Relaxed surfaces of Cd3HgTe4 (I-42m)

Miller indices refer to the conventional cell with roughly a = 6.5 Å, c = 13.0 Å. A slab's termination, or an adsorbate's site, needn't be the most stable one. Unless it was free, the lattice is the bulk crystal's, which may come from another functional.

A (001) slab (6 Cd, 2 Hg and 8 Te atoms), relaxed in r2SCAN+rVV10 with the first 6 atoms held:
16
Lattice="6.5182 0 0 0 6.5182 0 0 0 27.422" pbc="T T F"
Te 1.633 1.633 12.077
Te 4.885 4.885 12.077
Hg 0 0 13.711
Cd 3.259 3.259 13.711
Te 4.885 1.633 15.345
Te 1.633 4.885 15.345
Cd 0 0 8.706
Te 4.655 1.863 8.748
Te 1.863 4.655 8.748
Cd 3.259 0 10.427
Cd 0 3.259 10.427
Cd 3.259 0 16.994
Cd 0 3.259 16.994
Te 1.4 1.4 18.683
Te 5.119 5.119 18.683
Hg 3.259 3.259 18.813

A (102) slab (15 Cd, 5 Hg and 20 Te atoms), relaxed in r2SCAN+rVV10:
40
Lattice="6.5182 0 0 0 18.4401 0 0 0 23.6113" pbc="T T F"
Te 4.916 4.615 6.944
Te 4.94 0.016 6.968
Te 4.942 9.217 6.989
Te 4.936 13.815 6.975
Cd 3.617 2.309 7.775
Cd 3.62 6.921 7.782
Cd 3.632 11.517 7.799
Hg 3.664 16.137 7.774
Cd 6.373 0.013 9.382
Hg 6.268 4.617 9.387
Cd 6.36 9.205 9.409
Cd 6.359 13.831 9.395
Te 1.48 2.331 9.527
Te 1.485 6.897 9.539
Te 1.481 11.52 9.534
Te 1.488 16.138 9.506
Te 4.799 0.005 11.773
Cd 3.141 2.308 11.806
Te 4.799 4.611 11.838
Cd 3.138 6.912 11.823
Te 4.813 9.204 11.813
Hg 3.181 11.528 11.806
Te 4.813 13.852 11.799
Cd 3.138 16.144 11.788
Te 1.48 2.285 14.084
Te 1.488 6.918 14.106
Te 1.481 11.536 14.077
Te 1.485 16.159 14.072
Hg 6.268 -0.001 14.224
Cd 6.373 4.603 14.23
Cd 6.359 9.226 14.217
Cd 6.36 13.851 14.202
Cd 3.617 2.307 15.836
Hg 3.664 6.919 15.837
Cd 3.632 11.539 15.813
Cd 3.62 16.135 15.83
Te 4.94 4.6 16.643
Te 4.936 9.241 16.636
Te 4.942 13.839 16.622
Te 4.916 0.001 16.667

A (001) slab (6 Cd, 2 Hg and 8 Te atoms), relaxed in r2SCAN+rVV10 with the first 8 atoms held:
16
Lattice="6.5182 0 0 0 6.5182 0 0 0 25.7876" pbc="T T F"
Te 1.626 1.626 10.442
Te 4.892 4.892 10.442
Cd 0 0 12.077
Hg 3.259 3.259 12.077
Te 4.892 1.626 13.711
Te 1.626 4.892 13.711
Cd 3.259 0 15.337
Cd 0 3.259 15.337
Te 5.522 0.997 7.179
Te 0.997 5.522 7.179
Cd 3.259 0 8.775
Cd 0 3.259 8.775
Te 1.398 1.398 17.023
Te 5.12 5.12 17.023
Cd 3.259 3.259 17.128
Hg 0 0 20.301

A (110) slab (9 Cd, 3 Hg and 12 Te atoms), relaxed in r2SCAN+rVV10 with the first 8 atoms held:
24
Lattice="7.9854 0 0 -2.6649 7.5276 0 0 0 25.908" pbc="T T F"
Cd 3.993 0 11.804
Te 6.651 0.943 11.799
Cd -1.332 3.764 11.804
Te 1.326 4.707 11.81
Hg 0 0 14.109
Te 2.668 0.943 14.109
Cd 2.66 3.764 14.109
Te 5.322 4.698 14.109
Te 1.413 4.645 6.943
Te 6.772 0.858 6.98
Cd -0.969 3.493 7.787
Cd 1.704 7.276 7.787
Cd 7.928 0.041 9.405
Hg 2.54 3.849 9.367
Te 2.619 0.982 9.543
Te 5.268 4.731 9.543
Te 6.592 0.985 16.372
Te 1.285 4.736 16.369
Cd 3.916 0.043 16.512
Cd 6.587 3.822 16.512
Hg 3.052 3.487 18.121
Cd -2.301 7.271 18.105
Te 2.759 0.858 18.934
Te 5.433 4.64 18.934

A (103) slab (18 Cd, 6 Hg and 24 Te atoms), relaxed in r2SCAN+rVV10 with the first 18 atoms held:
48
Lattice="12.1959 0 0 3.4837 12.5622 0 0 0 25.2301" pbc="T T F"
Te 2.609 4.346 10.807
Te 4.351 10.627 10.807
Hg 5.229 5.314 11.26
Hg 6.97 11.595 11.26
Te 6.975 3.135 11.713
Te 8.717 9.416 11.713
Cd 9.585 4.106 12.164
Cd 11.326 10.387 12.164
Te 11.329 1.935 12.611
Te 13.071 8.216 12.611
Cd 1.745 2.898 13.068
Cd 3.487 9.179 13.068
Te 3.488 0.728 13.526
Te 5.229 7.009 13.526
Cd 6.101 1.69 13.973
Cd 7.843 7.971 13.973
Te 9.579 5.795 14.423
Te 11.321 12.076 14.423
Te 7.513 3.184 7.021
Hg 9.972 2.692 7.781
Te 12.242 1.251 7.885
Te 13.961 7.711 7.963
Te 4.274 0.218 8.821
Te 6.074 6.456 8.796
Hg 12.905 9.963 8.802
Cd 6.507 1.85 9.181
Cd 2.346 2.142 9.159
Cd 4.204 8.389 9.199
Te 10.441 5.342 9.76
Cd 8.422 7.212 10.021
Te 12.013 12.128 10.018
Cd 11.294 0.268 10.344
Cd 12.919 6.454 10.358
Hg 12.21 6.777 14.925
Hg 10.519 0.566 14.954
Cd 4.49 4.935 15.233
Te 3.761 11.012 15.207
Te 1.719 4.554 15.38
Cd 8.684 3.764 16.085
Cd 10.278 10.092 16.082
Cd 6.606 11.996 16.076
Te 7.665 9.416 16.38
Te 6.048 3.072 16.457
Cd 14.049 9.696 16.461
Cd 0.909 2.387 17.11
Te 10.368 1.969 17.351
Te 12.014 8.281 17.358
Te 2.871 0.995 18.264
